Relaxed structures from a DFT study of SiCl(CH3)3 adsorbed on Ni(111)

They can include metastable forms and reference structures, such as a clean host or a free molecule. Learned potentials proposed many of the starting structures, and made any amorphous part.

A slab (C3ClH9Ni64Si, net moment 39.5 μB), relaxed in rev-vdW-DF2 with the first 32 atoms held:
78
Lattice="9.8909 0 0 -4.9455 8.5658 0 0 0 25" pbc="T T F"
Ni 0 0 6
Ni 2.473 0 6
Ni 4.946 0 6
Ni 7.418 0 6
Ni -1.236 2.141 6
Ni 1.236 2.141 6
Ni 3.709 2.141 6
Ni 6.182 2.141 6
Ni -2.473 4.283 6
Ni 0 4.283 6
Ni 2.473 4.283 6
Ni 4.946 4.283 6
Ni -3.709 6.424 6
Ni -1.236 6.424 6
Ni 1.236 6.424 6
Ni 3.709 6.424 6
Ni 0 1.428 8.019
Ni 2.473 1.428 8.019
Ni 4.946 1.428 8.019
Ni 7.418 1.428 8.019
Ni -1.236 3.569 8.019
Ni 1.236 3.569 8.019
Ni 3.709 3.569 8.019
Ni 6.182 3.569 8.019
Ni -2.473 5.71 8.019
Ni 0 5.71 8.019
Ni 2.473 5.71 8.019
Ni 4.946 5.71 8.019
Ni -3.709 7.852 8.019
Ni -1.236 7.852 8.019
Ni 1.236 7.852 8.019
Ni 3.709 7.852 8.019
Ni 1.24 0.712 10.026
Ni 6.186 0.712 10.028
Ni 8.658 0.712 10.03
Ni 4.941 2.848 10.05
Ni 0.005 2.854 10.027
Ni 7.42 2.854 10.028
Ni -1.232 4.994 10.029
Ni 1.241 4.992 10.03
Ni 3.713 4.994 10.028
Ni 6.187 4.992 10.027
Ni -2.467 7.136 10.026
Ni 0.003 7.137 10.029
Ni 2.476 7.136 10.032
Ni 4.95 7.135 10.03
Ni 3.714 0.723 10.052
Ni 2.487 2.848 10.053
Ni -1.233 2.139 12.026
Ni 1.223 2.136 12.016
Ni 6.204 2.136 12.017
Ni -2.467 4.282 12.029
Ni 0.001 4.282 12.028
Ni 2.469 4.296 12.021
Ni 4.955 4.298 12.015
Ni -3.705 6.422 12.027
Ni -1.233 6.42 12.026
Ni 1.239 6.422 12.031
Ni 3.712 6.426 12.03
Ni 0.013 8.55 12.02
Ni -2.48 8.552 12.014
Ni 2.48 8.561 12.031
Ni 4.945 8.561 12.026
Ni 3.709 2.137 12.144
H 0.572 1.882 14.534
H -2.627 7.864 14.529
Cl 3.985 2.318 14.562
C 0.915 2.109 15.559
C -2.279 8.098 15.551
H 0.928 3.202 15.677
H -1.254 7.711 15.654
Si 2.586 1.361 15.887
H 0.171 1.69 16.257
H -2.931 7.557 16.255
C 3.249 1.805 17.578
H 4.269 1.421 17.718
H 3.266 2.894 17.724
H 2.607 1.365 18.358

A slab (C3ClH9Ni64Si, net moment 39.5 μB), relaxed in rev-vdW-DF2 with the first 32 atoms held:
78
Lattice="9.8909 0 0 -4.9455 8.5658 0 0 0 25" pbc="T T F"
Ni 0 0 6
Ni 2.473 0 6
Ni 4.946 0 6
Ni 7.418 0 6
Ni -1.236 2.141 6
Ni 1.236 2.141 6
Ni 3.709 2.141 6
Ni 6.182 2.141 6
Ni -2.473 4.283 6
Ni 0 4.283 6
Ni 2.473 4.283 6
Ni 4.946 4.283 6
Ni -3.709 6.424 6
Ni -1.236 6.424 6
Ni 1.236 6.424 6
Ni 3.709 6.424 6
Ni 0 1.428 8.019
Ni 2.473 1.428 8.019
Ni 4.946 1.428 8.019
Ni 7.418 1.428 8.019
Ni -1.236 3.569 8.019
Ni 1.236 3.569 8.019
Ni 3.709 3.569 8.019
Ni 6.182 3.569 8.019
Ni -2.473 5.71 8.019
Ni 0 5.71 8.019
Ni 2.473 5.71 8.019
Ni 4.946 5.71 8.019
Ni -3.709 7.852 8.019
Ni -1.236 7.852 8.019
Ni 1.236 7.852 8.019
Ni 3.709 7.852 8.019
Ni 3.711 0.713 10.03
Ni 6.187 0.713 10.03
Ni 0.004 2.853 10.028
Ni 2.478 2.851 10.027
Ni 4.949 2.853 10.029
Ni 7.421 2.851 10.028
Ni -1.233 4.995 10.031
Ni 1.241 4.994 10.031
Ni 3.715 4.995 10.026
Ni 6.184 4.996 10.026
Ni -2.469 7.137 10.027
Ni 0.004 7.137 10.031
Ni 2.476 7.137 10.027
Ni 1.231 0.706 10.051
Ni 8.668 0.707 10.052
Ni 4.949 7.149 10.051
Ni 3.715 2.141 12.029
Ni 6.183 2.141 12.03
Ni -1.241 2.157 12.016
Ni 1.247 2.157 12.015
Ni -2.47 4.281 12.026
Ni 0.003 4.286 12.03
Ni 2.477 4.281 12.027
Ni 4.949 4.279 12.025
Ni -3.696 6.41 12.016
Ni -1.229 6.421 12.029
Ni 1.236 6.421 12.028
Ni 3.704 6.41 12.015
Ni -2.453 8.561 12.021
Ni 0.003 8.564 12.031
Ni 2.46 8.561 12.02
Ni -4.942 8.56 12.143
H 3.386 5.828 14.533
H 6.503 5.817 14.534
Cl 0.014 0.329 14.559
C -3.388 6.233 15.557
C 3.388 6.247 15.555
H -2.489 6.856 15.669
H 2.494 6.88 15.661
Si 4.949 7.202 15.888
H 3.305 5.402 16.259
H 6.575 5.385 16.259
C 4.952 8.002 17.577
H 0.9 0.06 17.72
H 9.009 0.068 17.718
H 4.947 7.226 18.359

A slab (C3ClH9Ni64Si, net moment 39.5 μB), relaxed in rev-vdW-DF2 with the first 32 atoms held:
78
Lattice="9.8909 0 0 -4.9455 8.5658 0 0 0 25" pbc="T T F"
Ni 0 0 6
Ni 2.473 0 6
Ni 4.946 0 6
Ni 7.418 0 6
Ni -1.236 2.141 6
Ni 1.236 2.141 6
Ni 3.709 2.141 6
Ni 6.182 2.141 6
Ni -2.473 4.283 6
Ni 0 4.283 6
Ni 2.473 4.283 6
Ni 4.946 4.283 6
Ni -3.709 6.424 6
Ni -1.236 6.424 6
Ni 1.236 6.424 6
Ni 3.709 6.424 6
Ni 0 1.428 8.019
Ni 2.473 1.428 8.019
Ni 4.946 1.428 8.019
Ni 7.418 1.428 8.019
Ni -1.236 3.569 8.019
Ni 1.236 3.569 8.019
Ni 3.709 3.569 8.019
Ni 6.182 3.569 8.019
Ni -2.473 5.71 8.019
Ni 0 5.71 8.019
Ni 2.473 5.71 8.019
Ni 4.946 5.71 8.019
Ni -3.709 7.852 8.019
Ni -1.236 7.852 8.019
Ni 1.236 7.852 8.019
Ni 3.709 7.852 8.019
Ni 1.242 0.712 10.026
Ni 3.712 0.713 10.029
Ni 6.185 0.712 10.032
Ni 8.659 0.711 10.03
Ni 0.004 2.853 10.026
Ni 4.949 2.853 10.028
Ni 7.421 2.853 10.03
Ni -1.231 4.996 10.027
Ni 3.704 4.989 10.05
Ni 6.184 4.996 10.027
Ni -2.469 7.136 10.029
Ni 0.004 7.134 10.029
Ni 2.476 7.136 10.028
Ni 4.95 7.134 10.027
Ni 2.478 2.865 10.052
Ni 1.251 4.989 10.053
Ni 7.421 0.002 12.03
Ni 1.229 2.128 12.015
Ni 3.722 2.126 12.021
Ni 6.189 2.137 12.031
Ni 8.654 2.137 12.026
Ni -2.47 4.281 12.026
Ni -0.013 4.278 12.016
Ni 4.967 4.278 12.017
Ni -3.704 6.424 12.029
Ni -1.235 6.424 12.027
Ni 1.232 6.437 12.021
Ni 3.719 6.439 12.015
Ni -4.942 8.563 12.027
Ni -2.469 8.561 12.026
Ni 0.003 8.564 12.031
Ni 2.472 4.279 12.144
H 0.958 1.508 14.529
H -0.68 4.163 14.528
Cl 2.753 4.45 14.562
C 1.311 1.728 15.552
C -0.327 4.378 15.553
H 2.316 1.295 15.662
H -0.265 5.471 15.666
Si 1.31 3.558 15.886
H 0.631 1.216 16.254
H -1.089 3.996 16.252
C 1.986 3.976 17.578
H 2.988 3.546 17.722
H 2.052 5.063 17.722
H 1.323 3.566 18.357

A slab (C3ClH9Ni64Si, net moment 39.5 μB), relaxed in rev-vdW-DF2 with the first 32 atoms held:
78
Lattice="9.8909 0 0 -4.9455 8.5658 0 0 0 25" pbc="T T F"
Ni 0 0 6
Ni 2.473 0 6
Ni 4.946 0 6
Ni 7.418 0 6
Ni -1.236 2.141 6
Ni 1.236 2.141 6
Ni 3.709 2.141 6
Ni 6.182 2.141 6
Ni -2.473 4.283 6
Ni 0 4.283 6
Ni 2.473 4.283 6
Ni 4.946 4.283 6
Ni -3.709 6.424 6
Ni -1.236 6.424 6
Ni 1.236 6.424 6
Ni 3.709 6.424 6
Ni 0 1.428 8.019
Ni 2.473 1.428 8.019
Ni 4.946 1.428 8.019
Ni 7.418 1.428 8.019
Ni -1.236 3.569 8.019
Ni 1.236 3.569 8.019
Ni 3.709 3.569 8.019
Ni 6.182 3.569 8.019
Ni -2.473 5.71 8.019
Ni 0 5.71 8.019
Ni 2.473 5.71 8.019
Ni 4.946 5.71 8.019
Ni -3.709 7.852 8.019
Ni -1.236 7.852 8.019
Ni 1.236 7.852 8.019
Ni 3.709 7.852 8.019
Ni 1.239 0.713 10.026
Ni 3.715 0.713 10.028
Ni 0.004 2.851 10.029
Ni 2.477 2.853 10.029
Ni 4.949 2.851 10.028
Ni 7.422 2.853 10.028
Ni -1.232 4.994 10.032
Ni 1.242 4.996 10.029
Ni 3.711 4.995 10.027
Ni 6.186 4.994 10.03
Ni -2.468 7.136 10.03
Ni 0.004 7.136 10.028
Ni 4.95 7.136 10.026
Ni 6.194 0.707 10.05
Ni 8.648 0.706 10.052
Ni 2.477 7.148 10.052
Ni 1.242 2.141 12.026
Ni 3.71 2.141 12.029
Ni -1.226 2.154 12.019
Ni 6.179 2.157 12.017
Ni -2.468 4.285 12.03
Ni 0.005 4.28 12.031
Ni 2.476 4.279 12.027
Ni 4.949 4.28 12.026
Ni -3.701 6.42 12.027
Ni -1.236 6.42 12.03
Ni 1.232 6.41 12.02
Ni 3.724 6.41 12.016
Ni -4.925 8.561 12.015
Ni -2.469 8.564 12.026
Ni -0.015 8.561 12.016
Ni 2.481 8.562 12.143
H 0.705 0.179 14.523
H 4.272 5.946 14.527
Cl 7.148 0.133 14.567
C 0.333 0.361 15.548
C 3.907 6.13 15.553
H 0.164 1.442 15.657
H 2.95 5.6 15.67
Si 3.731 7.952 15.886
H 1.13 0.058 16.247
H 4.639 5.688 16.249
C 3.023 8.302 17.58
H 7.799 0.813 17.725
H 2.068 7.779 17.728
H 3.725 7.958 18.356

A slab (C3ClH9Ni64Si, net moment 39.5 μB), relaxed in rev-vdW-DF2 with the first 32 atoms held:
78
Lattice="9.8909 0 0 -4.9455 8.5658 0 0 0 25" pbc="T T F"
Ni 0 0 6
Ni 2.473 0 6
Ni 4.946 0 6
Ni 7.418 0 6
Ni -1.236 2.141 6
Ni 1.236 2.141 6
Ni 3.709 2.141 6
Ni 6.182 2.141 6
Ni -2.473 4.283 6
Ni 0 4.283 6
Ni 2.473 4.283 6
Ni 4.946 4.283 6
Ni -3.709 6.424 6
Ni -1.236 6.424 6
Ni 1.236 6.424 6
Ni 3.709 6.424 6
Ni 0 1.428 8.019
Ni 2.473 1.428 8.019
Ni 4.946 1.428 8.019
Ni 7.418 1.428 8.019
Ni -1.236 3.569 8.019
Ni 1.236 3.569 8.019
Ni 3.709 3.569 8.019
Ni 6.182 3.569 8.019
Ni -2.473 5.71 8.019
Ni 0 5.71 8.019
Ni 2.473 5.71 8.019
Ni 4.946 5.71 8.019
Ni -3.709 7.852 8.019
Ni -1.236 7.852 8.019
Ni 1.236 7.852 8.019
Ni 3.709 7.852 8.019
Ni 1.24 0.709 10.03
Ni 3.712 0.712 10.029
Ni 6.186 0.709 10.026
Ni 8.659 0.711 10.028
Ni 0.005 2.852 10.031
Ni 2.478 2.853 10.029
Ni 4.947 2.853 10.028
Ni 7.422 2.853 10.031
Ni -1.233 4.995 10.03
Ni 1.241 4.994 10.026
Ni 6.185 4.994 10.028
Ni -2.47 7.138 10.027
Ni 0.005 7.137 10.026
Ni 3.713 5.005 10.051
Ni 2.487 7.129 10.052
Ni 4.94 7.13 10.051
Ni 0.008 0.013 12.02
Ni 7.414 0.012 12.017
Ni -1.233 2.143 12.029
Ni 1.24 2.139 12.032
Ni 3.712 2.136 12.029
Ni 6.185 2.139 12.026
Ni -2.466 4.278 12.031
Ni -0.001 4.278 12.026
Ni 2.465 4.268 12.018
Ni 4.96 4.265 12.018
Ni -3.686 6.42 12.016
Ni -1.233 6.423 12.026
Ni 1.223 6.42 12.014
Ni -2.467 8.565 12.029
Ni 0 8.564 12.025
Ni 3.707 6.424 12.143
H 6.755 0.362 14.536
H 0.563 6.066 14.526
Cl 4.007 6.283 14.562
C 0.948 5.896 15.547
C 7.125 0.192 15.563
H 1.172 4.824 15.648
H 8.055 0.768 15.686
Si 2.446 6.945 15.888
H 6.37 0.593 16.259
H 0.141 6.153 16.253
C 3.174 6.62 17.578
H 3.397 5.552 17.716
H 4.103 7.189 17.728
H 2.457 6.923 18.358
